Relaxed surfaces of Sc6B8NF (P21/m)

Miller indices refer to the conventional cell with roughly a = 5.5 Å, b = 3.2 Å, c = 19.5 Å, beta = 95.4°. A slab's termination, or an adsorbate's site, needn't be the most stable one. Unless it was free, the lattice is the bulk crystal's, which may come from another functional.

A (10-3) slab (48 B, 6 F, 6 N and 36 Sc atoms), relaxed in r2SCAN:
96
Lattice="3.1575 0 0 0 24.3966 0 0 0 26.7557" pbc="T T F"
Sc 0.789 19.064 7.56
B 2.368 13.381 7.708
Sc 0.789 15.068 7.686
F 2.368 17.267 7.83
N 2.368 20.347 7.777
B 0.789 0.112 7.858
Sc 2.368 2.012 7.939
B 2.368 4.544 7.87
Sc 0.789 6.45 7.95
B 0.789 8.97 7.86
Sc 2.368 10.834 7.882
Sc 0.789 22.032 8.03
B 0.789 3.984 8.341
B 0.789 12.781 8.264
B 2.368 8.407 8.353
B 2.368 23.949 8.351
F 0.789 18.531 9.743
B 0.789 2.811 9.786
B 2.368 7.248 9.787
B 0.789 11.747 9.766
B 2.368 22.8 9.801
Sc 2.368 13.709 9.986
N 0.789 15.398 9.966
Sc 2.368 16.814 10.016
Sc 2.368 20.409 10.125
Sc 0.789 0.354 10.194
Sc 2.368 4.797 10.203
Sc 0.789 9.241 10.185
B 2.368 2.289 10.5
B 0.789 6.726 10.504
B 2.368 11.188 10.459
B 0.789 22.195 10.469
B 2.368 10.105 11.948
B 0.789 21.093 11.916
B 2.368 1.184 11.951
B 0.789 5.639 11.958
Sc 0.789 15.556 12.123
Sc 0.789 11.907 12.237
N 2.368 16.944 12.21
Sc 0.789 3.136 12.289
Sc 2.368 7.585 12.295
Sc 2.368 23.073 12.285
F 2.368 13.864 12.401
Sc 0.789 18.59 12.386
B 0.789 9.513 12.649
B 2.368 20.528 12.612
B 0.789 0.631 12.66
B 2.368 5.094 12.678
B 2.368 3.979 14.096
B 0.789 8.479 14.144
B 2.368 19.494 14.106
B 0.789 23.912 14.078
Sc 2.368 10.417 14.369
F 0.789 15.143 14.354
Sc 2.368 1.474 14.467
Sc 0.789 5.934 14.471
N 0.789 12.063 14.546
Sc 2.368 17.1 14.519
Sc 0.789 21.422 14.461
Sc 2.368 13.451 14.632
B 0.789 3.427 14.805
B 2.368 7.914 14.84
B 0.789 18.902 14.807
B 2.368 23.368 14.797
B 0.789 2.321 16.256
B 2.368 6.812 16.286
B 0.789 17.819 16.297
B 2.368 22.281 16.251
Sc 2.368 4.256 16.561
Sc 0.789 8.598 16.631
Sc 2.368 19.766 16.571
Sc 0.789 24.21 16.552
Sc 0.789 12.193 16.74
N 2.368 13.609 16.79
Sc 0.789 15.298 16.77
B 2.368 1.799 16.97
B 0.789 6.207 16.955
F 2.368 10.476 17.013
B 2.368 17.26 16.99
B 0.789 21.759 16.969
B 2.368 0.626 18.415
B 0.789 5.058 18.405
B 0.789 20.6 18.403
B 2.368 16.226 18.491
Sc 2.368 6.975 18.726
Sc 0.789 2.598 18.816
Sc 2.368 22.557 18.806
B 0.789 0.067 18.885
B 2.368 4.499 18.897
F 0.789 11.74 18.925
Sc 0.789 18.173 18.874
B 2.368 20.037 18.895
N 0.789 8.66 18.979
B 0.789 15.626 19.047
Sc 2.368 13.939 19.07
Sc 2.368 9.943 19.195

A (11-5) slab (80 B, 10 F, 10 N and 60 Sc atoms), relaxed in r2SCAN:
160
Lattice="6.3238 0 0 -3.0787 23.3133 0 0 0 25.8948" pbc="T T F"
Sc 1.75 7.585 7.479
Sc 4.722 7.559 7.509
F 3.073 2.553 7.736
B 3.238 9.325 7.733
B 0.069 9.25 7.785
N 0.021 2.449 7.85
Sc -0.099 4.331 8.088
Sc 3.241 4.641 8.113
Sc 0.07 11.761 8.098
Sc 3.233 11.779 8.101
B -1.509 13.594 8.219
B 1.649 13.594 8.213
B 1.646 9.797 8.384
B 4.818 9.777 8.414
Sc -1.515 16.092 8.428
Sc 1.646 16.091 8.431
B 0.064 17.965 8.453
B 3.225 17.963 8.454
Sc 0.058 20.483 8.637
Sc 3.219 20.478 8.64
Sc 1.505 1.369 8.669
B -1.529 22.294 8.667
B 1.632 22.349 8.664
Sc 4.754 1.613 8.801
B 0.069 14.127 8.756
B 3.23 14.126 8.757
B -1.518 18.507 8.965
B 1.643 18.506 8.965
N 3.188 6.639 9.073
B 0.064 22.886 9.189
B 3.208 22.868 9.201
F -0.067 6.667 9.481
N 4.671 3.989 9.632
F 1.419 4.178 9.81
B 1.658 10.818 9.887
B 4.805 10.788 9.911
Sc 3.168 8.844 10.008
Sc 0.113 8.928 10.067
B 0.068 15.197 10.244
B 3.232 15.196 10.246
Sc 4.574 5.855 10.487
Sc 1.731 6.211 10.549
Sc -1.51 13.214 10.527
Sc 1.655 13.218 10.53
B -1.518 19.609 10.453
B 1.641 19.611 10.453
B -0.028 0.718 10.646
B 3.126 0.762 10.629
B 3.236 11.233 10.71
B 0.07 11.257 10.694
Sc 0.066 17.614 10.767
Sc 3.227 17.618 10.767
B -1.512 15.677 10.984
B 1.65 15.676 10.987
Sc 1.637 22.048 10.984
Sc -1.523 22.052 10.977
Sc -0.095 3.093 11.152
Sc 3.164 3.228 11.229
B 0.06 20.098 11.186
B 3.223 20.099 11.187
B 1.552 1.274 11.347
B 4.703 1.235 11.375
N 1.628 8.107 11.52
F 4.794 8.011 11.604
N 3.141 5.435 12.003
F -0.059 5.577 11.979
B 3.231 12.245 12.242
B 0.08 12.277 12.224
Sc 1.595 10.303 12.324
Sc 4.879 10.401 12.368
B -1.514 16.694 12.478
B 1.65 16.696 12.48
Sc 0.077 14.732 12.743
Sc 3.233 14.727 12.744
B 0.058 21.133 12.677
B 3.222 21.132 12.68
B 1.539 2.328 12.862
B 4.715 2.304 12.875
Sc 3.028 7.354 12.909
Sc -1.517 19.169 12.949
Sc 1.643 19.169 12.946
Sc 0.178 7.67 12.985
B -1.509 12.721 13.02
B 1.667 12.696 13.033
Sc -0.028 0.297 13.15
Sc 3.129 0.292 13.152
B 0.069 17.205 13.218
B 3.229 17.206 13.215
B -1.523 21.641 13.415
B 1.641 21.644 13.417
Sc 4.65 4.623 13.527
Sc 1.61 4.722 13.571
B 3.125 2.747 13.671
B -0.026 2.779 13.653
F 3.264 9.447 13.916
N 0.064 9.59 13.892
F 4.735 7.014 14.291
N 1.577 6.917 14.375
B -1.498 13.79 14.52
B 1.653 13.75 14.548
Sc 0.041 11.797 14.666
Sc 3.301 11.931 14.743
B 0.067 18.24 14.708
B 3.228 18.238 14.708
Sc -1.511 16.29 14.91
Sc 1.65 16.286 14.918
B -1.523 22.662 14.908
B 1.639 22.661 14.911
Sc 0.061 20.724 15.127
Sc 3.224 20.719 15.128
B -0.031 3.792 15.185
B 3.136 3.767 15.201
B 3.233 14.306 15.249
Sc 1.475 8.813 15.346
B 0.08 14.262 15.265
Sc 1.551 1.806 15.365
Sc 4.715 1.811 15.368
Sc 4.955 9.17 15.407
B -1.515 18.727 15.442
B 1.645 18.729 15.442
B 3.218 23.141 15.649
B 0.059 23.14 15.651
Sc 3.092 6.096 15.828
Sc 0.038 6.18 15.887
B 1.548 4.206 16.008
B 4.724 4.237 15.984
F 1.786 10.846 16.085
N 4.859 11.035 16.263
F 3.273 8.357 16.413
B 0.063 15.452 16.706
B 3.242 15.47 16.694
N 0.017 8.385 16.821
B -1.516 19.832 16.93
B 1.644 19.83 16.93
B -0.025 0.898 17.138
B 3.136 0.898 17.139
Sc -1.549 13.411 17.094
Sc 1.701 13.655 17.226
B -1.505 15.989 17.23
B 1.656 16.043 17.228
Sc 0.069 17.854 17.258
Sc 3.232 17.86 17.255
B 0.063 20.373 17.442
B 3.226 20.374 17.441
B 1.56 5.227 17.511
B 4.711 5.248 17.481
Sc -1.52 22.247 17.464
Sc 1.642 22.245 17.467
B 1.556 1.431 17.681
B 4.714 1.43 17.676
Sc -0.027 3.245 17.794
Sc 3.136 3.263 17.796
Sc -0.036 10.383 17.782
Sc 3.305 10.694 17.807
N 3.185 12.576 18.044
B 3.136 5.774 18.11
B -0.032 5.699 18.162
F 0.132 12.471 18.158
Sc 1.455 7.439 18.415
Sc 4.807 7.465 18.386

A (11-4) slab (80 B, 10 F, 10 N and 60 Sc atoms), relaxed in r2SCAN with the first 76 atoms held:
160
Lattice="6.3238 0 0 -1.5021 21.9304 0 0 0 28.9252" pbc="T T F"
B 1.572 0.226 11.699
B 4.722 0.188 11.711
Sc -0.082 2.081 11.719
B 0.05 10.232 11.695
B 3.217 10.206 11.711
Sc 1.634 12.241 11.684
Sc 4.798 12.237 11.687
B 0.055 14.217 11.69
B 3.219 14.212 11.694
Sc 3.215 2.183 11.753
N 1.599 7.015 12.311
F 4.801 6.897 12.398
B 1.639 14.634 12.502
B 4.799 14.632 12.502
Sc 0.059 16.614 12.505
Sc 3.221 16.62 12.502
B 1.641 18.6 12.505
B 4.805 18.602 12.505
F -0.019 4.406 12.609
N 3.183 4.288 12.696
B 1.565 1.097 13.296
B 4.732 1.071 13.312
Sc 1.567 9.12 13.254
Sc 4.864 9.222 13.288
B 0.06 11.115 13.296
B 3.21 11.077 13.308
B 0.061 19.022 13.313
B 3.225 19.016 13.317
Sc 1.646 20.992 13.323
Sc 4.806 20.996 13.32
Sc 3.025 6.15 13.683
Sc 0.18 6.409 13.755
B 3.145 1.444 14.142
B -0.005 1.482 14.129
Sc 4.666 3.337 14.149
B 1.641 11.462 14.142
B 4.797 11.487 14.125
Sc 0.057 13.497 14.114
Sc 3.222 13.493 14.118
B 1.643 15.467 14.125
B 4.802 15.473 14.12
Sc 1.638 3.439 14.184
N 0.023 8.271 14.741
F 3.224 8.153 14.828
B 0.062 15.889 14.932
B 3.223 15.888 14.932
Sc 1.645 17.876 14.933
Sc 4.806 17.87 14.935
B 0.065 19.856 14.936
B 3.228 19.858 14.935
F 4.728 5.662 15.04
N 1.606 5.544 15.126
B 3.155 2.327 15.742
B -0.012 2.353 15.726
Sc -0.009 10.375 15.684
Sc 3.287 10.478 15.719
B 1.633 12.333 15.738
B 4.807 12.371 15.726
B 1.648 20.272 15.748
B 4.808 20.278 15.743
Sc 1.572 0.318 15.754
Sc 4.731 0.321 15.75
Sc 1.449 7.406 16.113
Sc 4.928 7.665 16.185
Sc 1.645 14.749 16.548
Sc 4.804 14.753 16.545
B 1.569 2.699 16.572
B 4.743 2.738 16.56
Sc 3.089 4.593 16.58
Sc 0.062 4.695 16.614
B 0.064 12.718 16.572
B 3.221 12.743 16.556
B 0.066 16.723 16.555
B 3.226 16.729 16.55
N 4.77 9.527 17.172
F 1.648 9.409 17.258
N 4.777 4.704 7.707
F 1.514 4.633 7.78
Sc 4.695 6.768 8.226
Sc 1.718 6.849 8.264
B 3.213 8.558 8.608
Sc -0.217 3.76 8.706
B 0.045 8.443 8.662
Sc 3.284 4.015 8.794
Sc 0.05 10.993 9.184
Sc 3.215 11.015 9.182
B 4.793 8.947 9.311
B 1.627 8.978 9.29
B 1.633 12.865 9.447
B 4.799 12.867 9.458
N 3.164 5.797 9.878
Sc 1.637 15.37 10.017
Sc 4.801 15.37 10.012
F 0.028 5.542 10.052
B 0.054 13.34 10.057
B 3.216 13.337 10.059
F 1.505 3.219 10.167
N 4.749 3.17 10.175
B 0.059 17.256 10.268
B 3.221 17.257 10.269
Sc 3.144 7.873 10.85
Sc 0.06 19.768 10.832
Sc 3.227 19.763 10.838
Sc 0.103 7.971 10.916
B 4.786 9.835 10.876
B 1.636 9.871 10.857
B 1.64 17.731 10.864
B 4.803 17.733 10.862
B 4.808 21.64 11.088
B 1.644 21.653 11.094
Sc 4.592 4.908 11.244
Sc 1.737 5.156 11.316
Sc 0.065 19.143 17.311
Sc 3.228 19.142 17.312
F 3.169 6.897 17.437
B 1.645 17.121 17.352
B 4.809 17.121 17.352
B 1.648 21.101 17.364
B 4.811 21.103 17.362
N 0.007 6.853 17.549
Sc -0.009 1.572 18.121
Sc 3.152 1.578 18.121
B 4.735 3.581 18.145
B 1.574 3.557 18.159
Sc 4.799 11.736 18.159
B 0.058 13.688 18.192
B 3.228 13.703 18.183
B 0.069 21.488 18.164
B 3.228 21.494 18.161
Sc 1.658 11.862 18.257
Sc -0.085 8.726 18.688
Sc 3.391 9.033 18.799
B 1.645 14.206 18.79
B 4.805 14.171 18.787
Sc 1.527 5.856 18.937
B -0.01 3.927 18.985
B 3.157 3.953 18.97
Sc 4.804 5.919 18.981
Sc 0.064 16.029 19.045
Sc 3.225 16.034 19.04
B 1.646 18.032 18.977
B 4.809 18.034 18.977
B 0.066 18.513 19.564
B 3.228 18.512 19.561
F 1.717 8.074 19.747
B 1.571 0.465 19.773
B 4.733 0.465 19.772
Sc 1.647 20.374 19.835
Sc 4.811 20.376 19.831
N 4.759 8.003 20.027
B -0.008 0.941 20.371
B 3.149 0.941 20.362
B -0.006 4.806 20.548
B 3.144 4.828 20.519
Sc 1.569 2.791 20.653
Sc 4.733 2.769 20.654
B 4.725 5.219 21.218
B 1.567 5.327 21.191
Sc 3.268 6.967 21.426
Sc -0.154 6.941 21.5

A (013) slab (64 B, 8 F, 8 N and 48 Sc atoms), relaxed in r2SCAN:
128
Lattice="5.4791 0 0 -1.7539 21.6638 0 0 0 26.1371" pbc="T T F"
B 2.432 15.276 7.683
B 3.978 15.287 7.686
F 0.236 1.205 7.802
B -0.364 19.284 7.821
B 1.182 19.308 7.753
Sc 4.005 2.544 7.992
Sc 3.255 5.699 7.989
Sc 2.941 20.84 8.039
Sc 0.515 9.394 8.069
Sc 3.224 13.073 8.061
Sc 0.448 17.03 8.089
N 2.409 3.679 8.641
B -0.323 7.157 8.805
B 1.394 7.165 8.802
B -0.426 14.798 8.845
B 1.357 14.795 8.841
N 3.246 0.736 8.927
B 2.38 10.924 8.9
B 4.096 10.93 8.898
B -1.433 18.769 8.957
B 2.252 18.767 8.975
Sc 0.596 4.962 9.289
Sc 1.573 1.923 9.385
Sc 3.259 8.668 9.418
Sc 0.485 12.475 9.468
Sc 3.193 16.465 9.615
Sc 0.506 20.356 9.754
F 5.1 2.74 10.139
B 2.357 6.448 10.134
B 4.189 6.4 10.114
B -0.412 10.225 10.206
B 1.417 10.226 10.209
B 2.302 14.097 10.251
B 4.119 14.1 10.252
B 1.34 17.986 10.342
B -0.463 18.067 10.389
F 0.453 0.044 10.487
Sc 3.217 4.208 10.747
Sc 3.957 0.98 10.856
Sc 0.518 8.011 10.91
Sc 3.228 11.866 10.96
Sc 0.462 15.727 10.984
Sc 3.118 19.523 11.051
N 2.308 2.201 11.46
B -0.389 5.697 11.526
B 1.438 5.686 11.513
B 2.34 9.558 11.634
B 4.149 9.559 11.633
B -0.432 13.441 11.658
B 1.383 13.438 11.655
B -1.368 17.341 11.78
B 2.278 17.353 11.785
N 1.433 20.873 11.781
Sc 0.604 3.545 12.198
Sc 3.261 7.303 12.307
Sc 1.557 0.459 12.391
Sc 0.49 11.17 12.356
Sc 3.204 15.045 12.415
Sc 0.53 18.875 12.549
F 5.075 1.375 12.887
B 4.184 4.979 12.922
B 2.364 5.05 12.956
B -0.408 8.892 13.048
B 1.425 8.895 13.05
B 2.3 12.769 13.088
B 4.133 12.772 13.089
B 1.362 16.614 13.181
B -0.458 16.685 13.215
F -1.35 20.288 13.25
Sc 3.195 2.789 13.589
Sc 0.522 6.619 13.722
Sc 2.168 21.205 13.746
Sc 3.236 10.494 13.781
Sc 0.465 14.36 13.83
Sc 3.121 18.119 13.939
N 2.292 0.791 14.356
B 1.448 4.311 14.352
B 5.093 4.323 14.357
B 2.343 8.226 14.482
B 4.158 8.222 14.479
B -0.423 12.105 14.504
B 1.386 12.106 14.504
B 2.287 15.978 14.624
B 4.115 15.967 14.611
N 1.417 19.463 14.678
Sc 0.608 2.14 15.086
Sc 3.263 5.937 15.153
Sc 0.498 9.797 15.177
Sc 3.207 13.653 15.227
Sc -0.232 20.684 15.281
Sc 0.508 17.456 15.39
B 4.188 3.596 15.748
F 3.272 21.619 15.65
B 2.385 3.678 15.795
B -0.394 7.564 15.885
B 1.424 7.567 15.886
B 2.308 11.438 15.928
B 4.137 11.439 15.932
B 1.369 15.216 16.004
B -0.463 15.264 16.023
F -1.375 18.924 15.998
Sc 3.219 1.308 16.383
Sc 0.532 5.199 16.522
Sc 3.241 9.189 16.669
Sc 0.466 12.995 16.719
Sc 3.13 16.702 16.848
Sc 2.152 19.741 16.752
B 1.473 2.897 17.162
B 5.159 2.895 17.18
B -0.371 10.734 17.239
B 1.346 10.739 17.237
N 0.479 20.928 17.21
B 2.368 6.869 17.296
B 4.152 6.866 17.292
B 2.332 14.498 17.335
B 4.048 14.507 17.332
N 1.316 17.984 17.497
Sc 3.277 4.634 18.048
Sc 0.785 0.824 18.098
Sc 0.502 8.591 18.076
Sc 3.21 12.27 18.068
Sc 0.47 15.965 18.148
Sc -0.28 19.12 18.145
B 4.089 2.38 18.316
F 3.489 20.458 18.335
B 2.543 2.356 18.384
B -0.252 6.377 18.451
B 1.293 6.388 18.454

A (015) slab (80 B, 10 F, 10 N and 60 Sc atoms), relaxed in r2SCAN with the first 59 atoms held:
160
Lattice="5.4791 0 0 -1.7539 25.0767 0 0 0 27.0156" pbc="T T F"
N 2.281 0.513 11.449
Sc 0.572 20.466 11.361
B 1.402 18.109 11.483
B -0.423 18.172 11.534
Sc 0.495 15.763 11.614
B -0.42 13.41 11.739
B 1.407 13.407 11.737
Sc 0.493 11.05 11.859
Sc -0.201 23.662 11.919
B -0.419 8.682 11.972
B 1.405 8.684 11.974
Sc 0.494 6.328 12.097
B 1.403 3.947 12.199
B 5.05 3.955 12.206
Sc 0.569 1.687 12.401
F -1.341 21.694 12.356
Sc 3.156 19.413 12.54
F 3.312 24.483 12.585
B 4.155 17.146 12.735
B 2.323 17.154 12.742
Sc 3.232 14.773 12.844
B 2.321 12.417 12.967
B 4.144 12.419 12.968
Sc 2.173 22.515 13.022
Sc 3.232 10.051 13.082
B 2.318 7.694 13.204
B 4.146 7.691 13.202
Sc 3.23 5.338 13.326
B 4.148 2.929 13.407
B 2.324 2.992 13.458
N 1.445 20.588 13.492
Sc 3.153 0.635 13.58
Sc 0.572 18.478 13.814
B 1.402 16.121 13.937
N 0.527 23.601 13.902
B -0.423 16.184 13.987
Sc 0.495 13.775 14.068
B -0.42 11.422 14.193
B 1.407 11.419 14.19
Sc 0.493 9.062 14.312
B -0.419 6.694 14.426
B 1.405 6.696 14.427
Sc -0.201 21.674 14.372
Sc 0.494 4.34 14.55
B 1.403 1.959 14.653
B 5.05 1.967 14.659
F -1.341 19.706 14.81
Sc -1.185 24.776 14.854
Sc 3.156 17.426 14.994
F 3.312 22.495 15.038
B 2.323 15.166 15.195
B 4.155 15.158 15.188
Sc 3.232 12.785 15.297
B 2.321 10.429 15.42
B 4.144 10.431 15.422
Sc 3.232 8.063 15.535
Sc 2.173 20.527 15.475
B 2.318 5.706 15.657
B 4.146 5.703 15.655
F 0.266 0.32 7.585
Sc 0.52 6.135 7.564
Sc 3.098 23.328 7.618
F 4.88 3.413 7.796
Sc 3.244 18.817 7.98
B 2.386 21.181 8.041
Sc 3.959 1.499 8.144
B -1.406 21.233 8.072
Sc 3.239 14.081 8.194
B 2.429 16.385 8.29
B 4.043 16.391 8.292
Sc 3.242 9.365 8.413
B 2.431 11.661 8.527
B 4.042 11.667 8.526
B 2.398 6.971 8.644
N 1.473 24.599 8.561
Sc 3.235 4.601 8.734
B 4.106 6.957 8.662
Sc 0.567 22.406 8.871
N 2.377 2.495 8.966
B 1.412 20.111 9.045
Sc 0.5 17.728 9.123
B -0.428 20.18 9.105
B -0.397 15.397 9.291
B 1.389 15.393 9.287
Sc 1.564 0.623 9.359
Sc 0.495 12.996 9.356
B -0.398 10.681 9.534
B 1.391 10.682 9.533
B 1.422 5.935 9.75
Sc 0.503 8.343 9.653
Sc 0.589 3.686 9.841
B 5.058 5.954 9.773
F -1.347 23.766 9.9
F 5.066 1.432 10.033
Sc 3.167 21.407 10.236
B -1.318 19.133 10.293
B 2.316 19.14 10.299
B 2.32 14.404 10.516
B 4.149 14.407 10.519
Sc 3.236 16.785 10.478
Sc 2.177 24.522 10.569
B 2.328 9.68 10.745
B 4.144 9.684 10.748
Sc 3.236 12.066 10.715
Sc 3.235 7.335 10.907
B 4.159 4.901 10.955
B 2.325 4.968 11.006
N 1.42 22.598 11.025
Sc 3.162 2.619 11.144
Sc 3.226 3.36 15.795
B 2.322 1.012 15.922
B 4.129 0.953 15.87
N 1.457 18.607 15.994
Sc 1.378 23.718 16.067
Sc 0.554 16.487 16.289
Sc 0.493 11.77 16.443
B 1.399 14.144 16.391
B -0.427 14.195 16.425
N 0.578 21.583 16.441
B -0.423 9.437 16.638
B 1.406 9.44 16.641
Sc 0.492 7.06 16.674
Sc 0.484 2.342 16.918
B 1.402 4.731 16.881
B 5.053 4.729 16.878
F 4.213 17.831 16.864
Sc -0.109 19.663 17.027
B -0.372 25.06 17.1
B 3.276 25.068 17.102
Sc -1.214 22.742 17.234
F 3.39 20.503 17.321
Sc 3.157 15.437 17.53
B 2.327 13.161 17.636
B 4.12 13.178 17.653
Sc 3.229 10.84 17.795
B 2.339 8.458 17.862
B 4.123 8.458 17.86
Sc 3.229 6.138 18.033
Sc 2.397 18.392 17.967
B 2.328 3.756 18.109
B 4.119 3.753 18.106
Sc 3.217 1.434 18.28
B 2.335 24.058 18.317
B 0.563 24.112 18.373
N 1.405 16.592 18.459
B -0.322 12.172 18.631
B 1.299 12.16 18.636
Sc 0.522 14.431 18.687
Sc 1.361 21.787 18.695
N 0.87 19.508 18.823
B -0.315 7.484 18.863
B 1.295 7.485 18.862
Sc 0.491 9.785 18.969
B 1.294 2.765 19.104
B 5.147 2.765 19.103
Sc 0.485 5.066 19.204
B 3.409 23.246 19.338
B -0.517 23.24 19.366
Sc 0.466 0.432 19.451
Sc 0.225 17.747 19.649

A (012) slab (64 B, 8 F, 8 N and 48 Sc atoms), relaxed in r2SCAN:
128
Lattice="5.4791 0 0 -1.7539 20.4809 0 0 0 27.5811" pbc="T T F"
Sc 0.517 8.487 7.539
Sc 3.249 4.885 7.986
B 2.43 10.058 8.17
B 4.062 10.064 8.165
F 0.238 0.46 8.399
Sc 3.995 1.784 8.391
Sc 0.493 11.85 8.455
B -0.324 6.42 8.598
B 1.391 6.431 8.596
B 1.182 17.449 8.837
N 2.409 3 8.903
B -0.364 17.438 8.908
Sc 2.953 18.969 8.903
Sc 3.263 7.966 8.998
B 2.41 13.493 9.227
B 4.016 13.502 9.23
Sc 0.587 4.331 9.385
Sc 0.456 15.24 9.443
B -0.387 9.706 9.525
B 1.399 9.708 9.527
N 3.253 0.15 9.591
Sc 1.573 1.373 9.883
B 2.347 5.924 10.014
B 4.191 5.871 9.999
Sc 3.233 11.372 10.046
B -1.432 17.057 10.102
B 2.256 17.059 10.121
F 5.107 2.304 10.53
Sc 0.517 7.59 10.547
B -0.415 13.093 10.534
B 1.366 13.089 10.533
Sc 0.51 18.736 10.685
Sc 3.215 3.812 10.932
B 2.338 9.243 11.05
B 4.152 9.244 11.051
Sc 3.198 14.85 11.063
F -1.297 20.166 11.226
Sc 3.961 0.663 11.466
B -0.39 5.394 11.495
B 1.433 5.378 11.481
Sc 0.491 10.949 11.527
B 1.346 16.476 11.579
B -0.462 16.566 11.616
N 2.308 1.941 11.901
Sc 3.258 7.105 12.025
B 2.308 12.628 12.057
B 4.124 12.631 12.056
Sc 3.125 18.093 12.076
Sc 0.601 3.367 12.462
B -0.404 8.774 12.541
B 1.417 8.776 12.542
Sc 0.466 14.342 12.541
N 1.439 19.524 12.621
B 4.18 4.885 12.974
B 2.36 4.959 12.997
Sc 3.233 10.482 13.031
Sc 1.557 0.354 13.058
B -1.364 16.034 13.09
B 2.282 16.047 13.095
F 5.076 1.332 13.421
Sc 0.516 6.625 13.525
B -0.429 12.173 13.547
B 1.387 12.171 13.546
Sc 0.534 17.655 13.637
Sc 3.192 2.826 13.944
B 2.338 8.31 14.035
B 4.154 8.308 14.035
Sc 3.209 13.856 14.057
F -1.35 19.149 14.16
B 1.443 4.434 14.486
B 5.09 4.447 14.491
Sc 0.493 9.999 14.55
Sc 2.169 20.127 14.523
B 1.365 15.522 14.584
B -0.455 15.596 14.607
N 2.286 0.957 14.96
Sc 3.26 6.139 15.04
B 2.308 11.705 15.039
B 4.129 11.706 15.04
Sc 3.124 17.114 15.119
Sc 0.6 2.388 15.505
B -0.399 7.85 15.525
B 1.417 7.853 15.524
Sc 0.467 13.376 15.556
N 1.417 18.54 15.68
B 4.187 3.915 15.966
B 2.379 4.005 16.002
Sc 3.235 9.532 16.054
B 2.292 15.103 16.1
B 4.115 15.087 16.086
Sc -0.236 19.818 16.115
F 5.023 0.315 16.355
Sc 0.527 5.631 16.518
B -0.426 11.237 16.531
B 1.388 11.238 16.531
Sc 0.51 16.668 16.649
Sc 3.215 1.745 16.897
B 2.359 7.392 17.048
B 4.14 7.388 17.048
Sc 3.208 12.891 17.034
F -1.381 18.177 17.051
B 1.469 3.422 17.46
B 5.158 3.424 17.479
Sc 0.493 9.109 17.536
B -0.466 14.61 17.582
B 1.378 14.557 17.567
Sc 2.153 19.108 17.699
N 0.472 20.331 17.99
Sc 3.269 5.241 18.138
B 2.326 10.773 18.054
B 4.113 10.775 18.056
Sc 3.139 16.15 18.196
B -0.291 6.979 18.351
B 1.315 6.988 18.354
Sc 0.463 12.515 18.583
Sc 0.772 1.512 18.678
B 2.543 3.032 18.744
B 4.09 3.043 18.673
N 1.316 17.481 18.678
B 2.334 14.05 18.985
B 4.049 14.06 18.983
Sc 3.232 8.631 19.126
Sc -0.269 18.697 19.19
F 3.487 20.021 19.182
B -0.337 10.417 19.416
B 1.296 10.423 19.412
Sc 0.477 15.596 19.596
Sc 3.209 11.994 20.042

A (014) slab (64 B, 8 F, 8 N and 48 Sc atoms), relaxed in r2SCAN with the first 47 atoms held:
128
Lattice="5.4791 0 0 -1.7539 23.2187 0 0 0 25.5534" pbc="T T F"
Sc 3.23 9.093 10.841
B -0.42 15.234 11.059
B 1.407 15.231 11.057
B 4.148 6.706 11.175
B 2.324 6.774 11.219
Sc 3.156 21.289 11.221
Sc 3.926 1.206 11.372
Sc 0.493 12.9 11.428
Sc 3.153 4.443 11.59
B -1.324 19.055 11.655
B 2.323 19.064 11.66
B -0.419 10.558 11.791
B 1.405 10.56 11.792
Sc 3.232 16.707 12.014
N 1.445 22.558 12.044
N 2.281 2.379 12.133
Sc 0.494 8.23 12.163
B 2.321 14.377 12.385
B 4.144 14.379 12.386
B -0.43 5.881 12.522
B 1.403 5.873 12.517
Sc 0.572 20.493 12.587
Sc 3.232 12.036 12.749
Sc 1.553 0.512 12.804
Sc 0.569 3.647 12.955
B -0.423 18.23 13.001
B 1.402 18.163 12.958
B 2.318 9.705 13.119
B 4.146 9.702 13.118
Sc 0.495 15.844 13.336
F 5.066 1.399 13.379
F -1.341 21.82 13.447
Sc 3.23 7.375 13.49
B -0.42 13.516 13.709
B 1.407 13.514 13.707
B 4.148 4.989 13.825
B 2.324 5.056 13.869
Sc 3.156 19.571 13.871
Sc 2.173 22.707 14.022
Sc 0.493 11.183 14.077
Sc 3.153 2.726 14.239
B 2.323 17.346 14.31
B 4.155 17.337 14.304
B -0.419 8.84 14.44
B 1.405 8.842 14.441
Sc 3.232 14.989 14.663
N 1.445 20.84 14.693
Sc 3.231 15.535 7.551
Sc 0.507 7.541 7.677
B -0.333 21.428 7.93
B 1.221 21.463 7.861
B 2.425 13.18 8.046
B 4.041 13.185 8.045
Sc 0.48 19.185 8.019
F 4.875 4.901 8.17
Sc 3.239 10.882 8.177
F 0.244 1.8 8.319
Sc 2.974 22.944 8.346
B -0.365 16.927 8.538
B 1.346 16.92 8.535
B 2.393 8.497 8.633
B 4.099 8.488 8.66
Sc 3.97 3.032 8.757
Sc 0.49 14.583 8.75
Sc 3.229 6.161 9.001
B -1.401 20.767 9.011
B 2.292 20.771 9.036
B -0.4 12.29 9.145
B 1.388 12.292 9.145
Sc 3.224 18.39 9.33
N 3.248 1.156 9.398
N 2.364 4.09 9.455
Sc 0.499 9.975 9.506
B 2.312 16.08 9.76
B 4.146 16.085 9.764
B -0.427 7.617 9.888
B 1.414 7.592 9.867
Sc 1.555 2.258 10.027
Sc 0.535 22.253 9.985
Sc 0.579 5.373 10.2
Sc 3.235 13.782 10.194
B 1.386 19.866 10.301
B -0.432 19.937 10.359
B 2.326 11.418 10.463
B 4.143 11.422 10.466
F 5.063 3.15 10.661
Sc 0.486 17.574 10.724
F 0.441 0.32 10.858
Sc 0.484 6.469 14.716
N 2.333 0.633 14.865
B 2.323 12.677 15.029
B 4.139 12.683 15.032
B 1.392 4.15 15.151
B 5.041 4.157 15.152
Sc 0.554 18.766 15.241
Sc 3.231 10.286 15.364
Sc 0.548 1.862 15.521
B -0.428 16.525 15.624
B 1.401 16.469 15.588
Sc -0.122 21.998 15.633
B 2.324 7.965 15.736
B 4.132 7.96 15.731
F -1.271 20.147 15.702
F 3.379 22.854 15.868
Sc 0.492 14.159 16.033
Sc 3.223 5.709 16.175
B -0.396 11.794 16.346
B 1.382 11.799 16.347
B 2.328 3.337 16.512
B 4.098 3.274 16.462
Sc 3.173 17.867 16.588
Sc 2.367 20.815 16.707
B -0.322 7.101 16.838
B 1.296 7.101 16.84
Sc 0.489 9.421 16.814
B 2.358 15.628 16.844
B 4.087 15.655 16.851
Sc 3.119 1.048 17.058
Sc 3.232 13.387 17.345
Sc 0.476 4.828 17.442
B 2.457 11.167 17.44
B 4.005 11.166 17.439
N 1.359 19.059 17.392
N 0.842 22.006 17.441
B 1.248 2.572 17.589
B 5.173 2.578 17.562
Sc 0.554 16.939 17.788
Sc 0.195 20.336 18.449
